Relaxed structures from a DFT study of the Ga vacancy at the threading mixed (a+c) dislocation in GaN (P63mc)

They can include metastable forms and reference structures, such as a clean host or a free molecule. Learned potentials proposed many of the starting structures, and made any amorphous part.

The defect in the dipole's cell (Ga335N336, net moment 1 μB), relaxed in r2SCAN:
671
Lattice="19.2073 -19.3712 2.4399 18.9034 19.3712 -3.2153 0 0 10.3674" pbc="T T T"
N 16.954 11.988 -1.871
N 21.716 9.21 -1.757
N 20.17 11.979 -1.755
N 23.337 11.991 -1.784
N 15.476 14.832 -1.826
N 18.724 14.763 -1.67
Ga 13.675 10.157 -1.558
N 21.918 14.759 -1.642
N 20.62 17.532 -1.452
N 17.442 17.565 -1.471
Ga 28.036 7.486 -1.419
Ga 16.895 10.112 -1.276
Ga 26.451 10.17 -1.346
Ga 15.338 12.94 -1.326
Ga 24.922 7.425 -1.153
Ga 23.304 10.157 -1.159
Ga 24.937 12.916 -1.179
Ga 18.556 7.347 -1.129
Ga 21.769 7.386 -1.059
Ga 20.119 10.129 -1.139
Ga 18.573 12.894 -1.133
Ga 21.774 12.904 -1.087
Ga 26.627 4.719 -1
Ga 17.15 15.695 -1.017
Ga 20.355 15.669 -0.95
Ga 20.352 4.61 -0.888
Ga 23.523 4.648 -0.887
Ga 35.333 0.974 -0.68
Ga 28.595 2.142 -0.692
Ga 19.072 18.451 -0.743
Ga 32.242 1.25 -0.633
Ga 19.154 1.82 -0.607
Ga 22.319 1.863 -0.603
Ga 25.478 1.913 -0.642
N 32.444 4.72 -0.641
Ga 30.308 -0.45 -0.503
Ga 21.065 -0.93 -0.282
Ga 24.224 -0.89 -0.299
Ga 27.357 -0.797 -0.308
Ga 34.1 3.804 -0.304
N 7.062 4.638 -0.3
Ga 12.848 0.539 -0.128
N 10.338 4.573 -0.125
N 8.849 7.393 -0.077
Ga 26.211 -3.632 0.031
Ga 9.875 0.841 0.021
Ga 3.554 0.917 0.025
Ga 6.721 0.911 0.023
N 31.311 -4.403 0.113
N 10.516 10.204 0.09
Ga 29.499 -3.566 0.244
Ga 5.422 3.694 0.238
N 12.112 7.322 0.21
Ga 16.792 -3.798 0.307
Ga 8.638 3.662 0.315
N 29.559 4.821 0.318
N 13.697 4.412 0.389
Ga 7.194 6.465 0.434
N 13.72 10.174 0.415
Ga 11.915 3.575 0.546
N 28.016 7.464 0.52
Ga 31.186 4.017 0.601
Ga 10.418 6.41 0.627
N 15.332 7.277 0.591
N 26.419 10.176 0.6
N 15.374 12.963 0.643
Ga 31.272 -6.301 0.72
N 12.197 -4.765 0.714
N 16.92 10.116 0.691
Ga 15.394 -6.583 0.81
N 18.578 7.325 0.835
N 24.916 7.41 0.792
N 20.123 10.129 0.819
N 23.289 10.16 0.791
N 18.573 12.912 0.828
N 24.897 12.941 0.771
N 10.634 -7.425 0.883
N 17.149 4.502 0.941
N 26.675 4.681 0.948
N 21.78 7.368 0.897
Ga 12.076 9.201 0.857
N 21.752 12.923 0.867
N 17.129 15.725 0.944
N 33.47 -1.673 0.962
Ga 13.669 6.284 1.009
Ga 29.648 6.592 0.976
N 20.32 15.701 1.007
N 20.39 4.577 1.073
N 23.562 4.618 1.064
Ga 28.034 9.275 1.103
Ga 13.694 12.049 1.065
N 7.546 -7.386 1.245
Ga 13.842 -4.062 1.172
Ga 33.128 -3.545 1.229
Ga 15.277 9.168 1.186
N 19.032 18.493 1.211
Ga 12.271 -6.578 1.322
N 9.219 -4.661 1.264
N 35.35 1.021 1.276
N 32.273 1.281 1.28
N 25.514 1.874 1.312
N 28.657 2.075 1.252
Ga 16.934 11.976 1.346
N 30.283 -0.506 1.415
N 16.023 1.628 1.361
N 19.183 1.777 1.352
N 22.352 1.831 1.355
Ga 16.961 6.398 1.413
Ga 26.528 6.537 1.391
Ga 18.516 9.195 1.411
Ga 24.891 9.246 1.373
Ga 23.342 11.989 1.45
Ga 15.449 14.796 1.388
Ga 10.683 -9.223 1.505
N 6.154 -4.609 1.493
Ga 21.726 9.222 1.474
Ga 20.159 11.973 1.471
N 11.199 -1.981 1.558
N 27.373 -0.837 1.636
Ga 15.646 3.496 1.614
Ga 28.336 3.924 1.632
N 34.136 3.864 1.633
Ga 20.206 6.448 1.57
Ga 23.395 6.478 1.564
Ga 18.699 14.743 1.552
Ga 21.899 14.744 1.587
N 4.887 -1.834 1.746
N 8.051 -1.848 1.675
N 14.768 -1.361 1.704
N 17.911 -1.06 1.727
N 21.09 -0.967 1.674
N 24.25 -0.924 1.656
Ga 35.128 -0.856 1.703
Ga 25.188 3.736 1.745
Ga 9.159 -6.497 1.782
Ga 10.825 -3.819 1.842
N 12.834 0.568 1.802
Ga 18.837 3.649 1.764
Ga 22.03 3.696 1.803
Ga 17.419 17.54 1.753
Ga 20.591 17.514 1.775
N 23.033 -3.713 1.947
Ga 32.105 -0.593 1.851
N 19.874 -3.753 2.016
N 26.242 -3.668 1.992
N 3.58 0.941 1.98
N 6.746 0.939 1.978
N 9.89 0.882 1.973
Ga 27.184 1.053 2.032
Ga 30.42 1.564 2.04
N 19.87 -14.726 2.136
N 23.047 -14.729 2.091
Ga 7.76 -3.706 2.13
Ga 17.683 0.824 2.115
Ga 20.822 0.908 2.097
Ga 23.99 0.952 2.08
Ga 33.842 2.026 2.054
N 21.61 -11.985 2.232
N 24.812 -11.973 2.229
N 23.257 -9.228 2.239
N 21.617 -6.491 2.174
N 24.812 -6.46 2.164
N 16.77 -3.881 2.245
Ga 4.625 -3.693 2.247
N 29.508 -3.555 2.183
N 5.45 3.719 2.197
N 16.747 -14.656 2.269
N 20.078 -9.251 2.325
N 26.478 -9.2 2.307
N 28.053 -6.398 2.319
Ga 29.045 -1.657 2.326
Ga 14.655 0.576 2.253
N 8.671 3.698 2.279
N 18.45 -11.973 2.367
N 18.465 -6.542 2.352
Ga 19.561 -1.888 2.443
Ga 22.722 -1.842 2.395
Ga 25.886 -1.786 2.397
Ga 12.881 -1.406 2.403
Ga 9.7 -1.002 2.378
Ga 6.512 -0.93 2.438
N 31.151 3.61 2.407
N 7.219 6.486 2.395
Ga 19.593 -18.452 2.484
Ga 16.395 -2.036 2.531
Ga 3.336 -0.925 2.468
N 11.95 3.594 2.504
N 16.918 -9.262 2.576
N 10.456 6.429 2.594
Ga 21.446 -15.685 2.683
N 15.302 -11.949 2.655
N 15.334 -6.555 2.749
N 31.338 -6.297 2.698
Ga 21.49 -4.628 2.683
Ga 24.668 -4.585 2.666
Ga 11.558 1.698 2.707
Ga 2.028 1.846 2.697
Ga 5.198 1.849 2.689
Ga 8.375 1.816 2.711
Ga 32.717 4.699 2.69
Ga 18.294 -15.672 2.764
Ga 23.201 -12.912 2.821
Ga 23.23 -7.376 2.829
Ga 18.385 -4.689 2.846
Ga 27.926 -4.495 2.794
N 12.113 9.195 2.831
Ga 20.035 -12.924 2.888
Ga 21.68 -10.16 2.906
Ga 24.861 -10.13 2.891
Ga 20.079 -7.417 2.927
Ga 26.436 -7.33 2.891
Ga 7.081 4.611 2.922
N 29.632 6.389 2.931
Ga 28.075 -10.117 3.023
N 13.777 -9.232 2.979
N 13.723 -3.774 2.99
N 13.736 6.297 2.988
N 27.996 9.195 3.042
N 13.715 12.063 3.038
Ga 16.907 -12.893 3.088
Ga 18.533 -10.171 3.07
Ga 29.673 -7.277 3.132
Ga 10.348 4.529 3.088
Ga 8.839 7.375 3.139
N 12.181 -11.878 3.182
Ga 16.957 -7.448 3.206
N 33.115 -3.536 3.185
N 15.309 9.167 3.159
N 12.209 -6.522 3.262
Ga 15.313 -4.72 3.314
N 26.492 6.482 3.326
N 24.867 9.22 3.319
Ga 10.483 10.188 3.301
N 16.952 11.991 3.313
Ga 13.792 -12.839 3.447
Ga 15.393 -10.16 3.392
N 10.633 -9.2 3.446
Ga 31.367 -4.431 3.352
N 16.99 6.376 3.38
Ga 12.075 7.294 3.42
N 18.531 9.19 3.373
N 21.723 9.208 3.428
N 20.172 11.979 3.429
N 23.341 11.987 3.4
N 15.47 14.845 3.36
N 15.556 3.52 3.542
N 20.201 6.423 3.528
N 23.373 6.443 3.514
N 18.723 14.765 3.514
N 21.918 14.757 3.542
Ga 13.836 -7.443 3.649
N 28.374 3.864 3.614
Ga 13.758 4.419 3.635
Ga 13.676 10.159 3.625
N 9.101 -6.46 3.726
N 35.097 -0.81 3.657
N 18.795 3.622 3.722
N 25.166 3.688 3.691
Ga 28.133 7.381 3.724
N 20.619 17.533 3.732
N 17.443 17.571 3.713
N 10.731 -3.735 3.778
N 32.091 -0.56 3.786
N 21.996 3.658 3.758
Ga 15.3 7.285 3.801
Ga 26.477 10.137 3.836
Ga 12.268 -10.103 3.854
Ga 30.207 4.593 3.884
Ga 16.897 10.114 3.908
Ga 15.336 12.947 3.857
Ga 12.346 -4.724 3.959
N 23.937 0.906 4.038
N 27.123 1 3.992
N 30.285 1.332 3.967
N 33.795 2.101 4.007
Ga 24.955 7.416 4.032
Ga 20.124 10.128 4.044
Ga 23.315 10.151 4.023
Ga 24.945 12.904 4.004
Ga 10.707 -7.413 4.126
N 7.695 -3.659 4.076
N 17.635 0.79 4.064
N 20.774 0.864 4.051
Ga 26.727 4.726 4.138
Ga 18.562 7.346 4.055
Ga 21.783 7.382 4.125
Ga 18.574 12.895 4.051
Ga 21.778 12.902 4.096
N 4.576 -3.656 4.199
Ga 33.462 -1.721 4.197
N 14.621 0.552 4.186
Ga 17.104 4.554 4.155
Ga 17.15 15.699 4.165
Ga 20.356 15.67 4.233
N 22.677 -1.889 4.35
N 28.961 -1.774 4.293
N 12.827 -1.326 4.34
N 9.642 -0.952 4.337
Ga 20.369 4.61 4.294
Ga 23.572 4.643 4.287
N 19.617 -18.424 4.44
N 19.514 -1.937 4.398
N 25.845 -1.839 4.352
N 3.288 -0.885 4.423
N 6.455 -0.885 4.394
Ga 19.072 18.453 4.442
Ga 7.579 -7.389 4.489
Ga 9.251 -4.688 4.507
N 16.394 -2.111 4.482
Ga 35.3 0.997 4.495
Ga 32.158 1.31 4.546
Ga 25.493 1.917 4.547
Ga 28.633 2.101 4.475
N 21.47 -15.662 4.638
N 21.445 -4.663 4.636
N 24.644 -4.618 4.626
Ga 30.327 -0.529 4.593
Ga 15.995 1.709 4.583
Ga 19.157 1.821 4.577
N 5.153 1.888 4.644
Ga 22.324 1.866 4.582
N 32.372 4.849 4.559
N 18.318 -15.643 4.715
Ga 6.15 -4.625 4.729
N 11.496 1.78 4.666
N 1.977 1.885 4.651
N 8.335 1.863 4.668
N 20.037 -12.904 4.839
N 23.215 -12.894 4.776
N 24.87 -10.126 4.85
N 23.214 -7.389 4.784
N 18.313 -4.74 4.791
N 27.917 -4.551 4.765
Ga 11.147 -2.069 4.791
N 21.671 -10.154 4.858
N 20.039 -7.431 4.875
N 26.441 -7.347 4.855
Ga 8.02 -1.882 4.902
Ga 14.738 -1.281 4.942
Ga 17.89 -0.998 4.949
Ga 21.067 -0.927 4.901
Ga 24.229 -0.886 4.882
Ga 27.373 -0.797 4.865
Ga 33.95 3.842 4.932
N 7.059 4.637 4.885
N 16.893 -12.862 5.031
N 18.505 -10.163 5.015
N 28.101 -10.116 4.99
Ga 4.858 -1.855 4.974
N 16.895 -7.47 5.149
N 29.71 -7.293 5.106
Ga 12.849 0.539 5.057
N 10.338 4.572 5.059
N 8.848 7.391 5.107
Ga 18.078 -17.504 5.185
Ga 19.861 -3.714 5.248
Ga 23.01 -3.68 5.173
Ga 26.214 -3.632 5.21
Ga 9.874 0.841 5.205
Ga 3.549 0.92 5.208
Ga 6.719 0.912 5.207
Ga 23.081 -14.755 5.321
N 15.348 -10.157 5.332
N 15.199 -4.81 5.251
N 31.305 -4.394 5.299
N 10.516 10.202 5.273
Ga 19.921 -14.759 5.374
N 13.755 -12.835 5.375
Ga 21.616 -6.466 5.406
Ga 24.794 -6.435 5.389
Ga 29.488 -3.564 5.421
Ga 5.417 3.694 5.422
N 12.112 7.321 5.394
Ga 16.822 -14.709 5.53
Ga 21.639 -11.996 5.465
Ga 24.821 -11.983 5.455
Ga 23.263 -9.221 5.468
Ga 26.463 -9.198 5.528
Ga 28.016 -6.386 5.535
Ga 16.791 -3.8 5.491
Ga 8.636 3.662 5.499
Ga 18.502 -11.992 5.609
Ga 20.105 -9.244 5.562
N 13.76 -7.477 5.589
Ga 18.488 -6.514 5.592
N 13.699 4.411 5.573
Ga 7.192 6.464 5.618
N 13.72 10.173 5.599
Ga 11.915 3.574 5.729
N 28.027 7.405 5.667
N 12.201 -10.142 5.791
Ga 16.971 -9.272 5.817
Ga 10.418 6.409 5.81
N 15.332 7.276 5.774
N 26.425 10.159 5.78
N 15.371 12.964 5.825
Ga 15.375 -11.979 5.901
Ga 31.271 -6.297 5.901
N 12.196 -4.774 5.897
N 16.919 10.117 5.874
Ga 15.393 -6.589 5.995
N 29.849 4.597 6.048
N 18.578 7.325 6.018
N 24.922 7.407 5.98
Ga 12.076 9.199 6.041
N 20.123 10.128 6.002
N 23.291 10.158 5.974
N 18.573 12.911 6.011
N 21.753 12.922 6.05
N 24.9 12.934 5.953
N 10.639 -7.445 6.066
N 17.148 4.501 6.125
N 26.62 4.689 6.074
N 21.78 7.368 6.079
N 17.128 15.722 6.126
Ga 13.841 -9.271 6.224
N 33.471 -1.639 6.164
N 23.557 4.614 6.241
Ga 13.669 6.284 6.193
Ga 29.654 6.543 6.157
Ga 13.694 12.046 6.248
N 20.32 15.699 6.19
N 20.388 4.577 6.255
Ga 28.038 9.236 6.264
Ga 12.289 -11.942 6.413
N 7.557 -7.409 6.432
N 9.221 -4.67 6.447
Ga 13.84 -4.07 6.354
Ga 33.121 -3.523 6.413
N 28.682 1.969 6.412
Ga 15.277 9.167 6.37
N 19.03 18.489 6.395
Ga 12.271 -6.587 6.506
N 30.347 -0.846 6.497
N 35.322 1.031 6.454
N 32.15 1.332 6.505
N 16.023 1.628 6.545
N 19.185 1.777 6.537
N 22.356 1.83 6.54
N 25.534 1.871 6.509
Ga 16.933 11.977 6.529
Ga 16.96 6.398 6.596
Ga 26.532 6.528 6.577
Ga 18.516 9.195 6.594
Ga 24.892 9.244 6.556
Ga 23.343 11.987 6.633
Ga 15.447 14.796 6.57
Ga 10.701 -9.247 6.693
N 6.158 -4.617 6.678
N 11.2 -1.985 6.741
Ga 28.162 3.794 6.698
Ga 23.393 6.475 6.742
Ga 21.727 9.221 6.656
Ga 20.159 11.973 6.654
Ga 18.699 14.742 6.735
N 24.253 -0.927 6.837
N 27.385 -0.863 6.82
Ga 15.642 3.497 6.795
Ga 20.206 6.448 6.752
Ga 21.9 14.743 6.771
N 8.052 -1.852 6.859
N 4.888 -1.837 6.93
N 14.77 -1.36 6.888
N 17.912 -1.06 6.91
N 21.091 -0.968 6.858
Ga 35.133 -0.852 6.89
Ga 18.835 3.649 6.946
Ga 25.163 3.732 6.936
N 34.007 3.882 6.866
Ga 17.415 17.532 6.938
Ga 9.165 -6.509 6.965
Ga 10.825 -3.823 7.025
N 12.833 0.567 6.986
Ga 22.023 3.696 6.984
Ga 20.591 17.51 6.959
N 18.018 -17.457 7.139
N 23.033 -3.714 7.13
Ga 32.102 -0.55 7.055
N 19.874 -3.753 7.2
N 26.239 -3.678 7.174
N 3.575 0.941 7.164
N 6.744 0.938 7.161
N 9.889 0.881 7.156
Ga 27.201 1.016 7.239
Ga 33.826 2.019 7.224
Ga 30.468 2.056 7.239
N 30.686 4.06 7.233
N 19.848 -14.728 7.325
N 23.038 -14.73 7.277
N 24.81 -6.464 7.347
Ga 7.762 -3.711 7.313
Ga 17.683 0.825 7.298
Ga 20.824 0.907 7.281
Ga 23.995 0.949 7.263
N 21.603 -11.987 7.417
N 24.808 -11.975 7.413
N 23.255 -9.231 7.423
N 21.615 -6.491 7.358
N 16.769 -3.881 7.428
Ga 4.627 -3.697 7.43
N 29.499 -3.589 7.375
Ga 14.654 0.576 7.436
N 5.444 3.718 7.38
N 16.684 -14.668 7.48
N 20.075 -9.252 7.51
N 26.476 -9.204 7.49
N 18.464 -6.54 7.535
N 28.05 -6.41 7.501
N 8.668 3.697 7.462
N 18.437 -11.975 7.554
Ga 19.561 -1.888 7.627
Ga 22.722 -1.843 7.579
Ga 25.879 -1.797 7.578
Ga 29.001 -1.716 7.571
Ga 12.883 -1.41 7.587
Ga 9.701 -1.005 7.561
Ga 6.513 -0.933 7.622
N 7.217 6.485 7.579
Ga 19.58 -18.445 7.667
Ga 16.396 -2.035 7.714
Ga 3.337 -0.926 7.652
N 11.948 3.594 7.687
Ga 32.45 4.715 7.706
N 15.28 -11.928 7.846
N 16.915 -9.256 7.76
N 10.454 6.428 7.778
Ga 21.431 -15.684 7.867
N 15.33 -6.553 7.933
N 31.337 -6.302 7.88
Ga 21.489 -4.628 7.867
Ga 24.664 -4.59 7.85
Ga 11.558 1.697 7.89
Ga 2.022 1.846 7.881
Ga 5.196 1.848 7.872
Ga 8.374 1.815 7.894
Ga 18.252 -15.668 7.952
Ga 23.196 -12.913 8.005
Ga 23.227 -7.378 8.013
Ga 18.384 -4.688 8.03
Ga 27.91 -4.517 7.982
N 12.112 9.194 8.014
Ga 20.024 -12.925 8.073
Ga 21.677 -10.161 8.09
Ga 24.859 -10.133 8.076
Ga 20.076 -7.418 8.111
Ga 26.432 -7.337 8.075
Ga 7.078 4.61 8.105
N 29.515 6.612 8.081
Ga 28.074 -10.12 8.207
N 13.766 -9.229 8.164
N 13.72 -3.773 8.17
N 13.734 6.297 8.171
N 27.961 9.251 8.21
N 13.715 12.059 8.222
Ga 16.877 -12.891 8.265
Ga 18.526 -10.172 8.255
Ga 29.673 -7.281 8.316
Ga 10.346 4.528 8.271
Ga 8.837 7.374 8.322
N 15.308 9.166 8.343
N 12.144 -11.87 8.362
Ga 16.955 -7.445 8.39
N 12.203 -6.521 8.446
N 33.107 -3.532 8.366
Ga 15.312 -4.717 8.497
Ga 31.366 -4.442 8.536
N 26.463 6.484 8.526
N 24.855 9.229 8.504
Ga 10.482 10.188 8.485
Ga 13.749 -12.844 8.646
Ga 15.386 -10.154 8.577
N 10.623 -9.199 8.631
N 28.071 3.739 8.622
N 16.985 6.376 8.563
Ga 12.073 7.294 8.604
N 18.529 9.19 8.556
N 15.55 3.52 8.723
N 20.192 6.423 8.71
N 23.35 6.444 8.693
Ga 13.831 -7.441 8.832
N 35.088 -0.82 8.842
Ga 13.755 4.419 8.818
Ga 29.594 4.851 8.766
N 9.098 -6.461 8.908
N 18.784 3.62 8.905
N 21.966 3.653 8.939
N 25.09 3.685 8.886
Ga 12.254 -10.105 9.039
N 10.728 -3.735 8.961
N 32.05 -0.556 8.975
Ga 15.297 7.285 8.985
Ga 12.344 -4.724 9.143
N 30.35 1.537 9.134
N 17.633 0.789 9.248
N 20.769 0.86 9.235
N 23.929 0.896 9.218
N 27.123 0.984 9.193
N 33.845 2.079 9.162
Ga 10.701 -7.414 9.311
N 7.694 -3.66 9.259
Ga 17.096 4.554 9.338
N 4.577 -3.66 9.382
Ga 33.44 -1.73 9.372
N 14.62 0.552 9.37
N 22.674 -1.892 9.533
N 25.84 -1.846 9.534
N 28.979 -1.722 9.498
N 12.827 -1.327 9.524
N 9.642 -0.952 9.521
N 19.604 -18.419 9.624
N 19.512 -1.939 9.581
N 3.288 -0.888 9.607
N 6.455 -0.886 9.578
Ga 7.583 -7.401 9.668
Ga 9.25 -4.689 9.69
N 16.394 -2.11 9.665
N 21.453 -15.66 9.822
N 21.444 -4.666 9.82
N 24.644 -4.62 9.811
Ga 15.994 1.71 9.766
N 11.496 1.78 9.849
N 1.984 1.883 9.834
N 5.156 1.887 9.827
N 18.272 -15.637 9.903
Ga 6.151 -4.629 9.912
N 8.336 1.863 9.851
N 20.024 -12.905 10.023
N 23.21 -12.894 9.96
N 21.668 -10.155 10.042
N 24.869 -10.126 10.034
N 23.213 -7.39 9.968
N 26.443 -7.345 10.039
N 18.312 -4.741 9.975
N 27.92 -4.543 9.951
Ga 11.147 -2.07 9.974
N 20.038 -7.433 10.059
Ga 8.02 -1.883 10.085
Ga 14.738 -1.281 10.125
Ga 17.889 -0.998 10.132
N 16.865 -12.859 10.209
N 18.499 -10.166 10.2
N 28.1 -10.117 10.173
Ga 4.859 -1.858 10.157
N 16.893 -7.47 10.333
N 29.709 -7.293 10.29
Ga 18.065 -17.501 10.37
N 15.199 -4.805 10.434
Ga 19.861 -3.715 10.432
Ga 23.009 -3.682 10.358
Ga 23.073 -14.756 10.503
N 15.338 -10.155 10.519
Ga 19.898 -14.759 10.553
N 13.7 -12.799 10.607
Ga 21.631 -11.999 10.648
Ga 24.818 -11.984 10.638
Ga 21.615 -6.468 10.59
Ga 24.794 -6.436 10.574
Ga 16.759 -14.705 10.696
Ga 20.101 -9.248 10.745
Ga 23.26 -9.222 10.652
Ga 26.463 -9.198 10.712
Ga 28.018 -6.383 10.722
Ga 18.485 -11.998 10.789
N 13.76 -7.466 10.772
Ga 18.488 -6.515 10.775
N 12.189 -10.103 10.978
Ga 16.965 -9.274 11
Ga 15.354 -11.982 11.08
Ga 13.838 -9.256 11.406
Ga 12.256 -11.886 11.615
N 18.035 -17.461 12.322
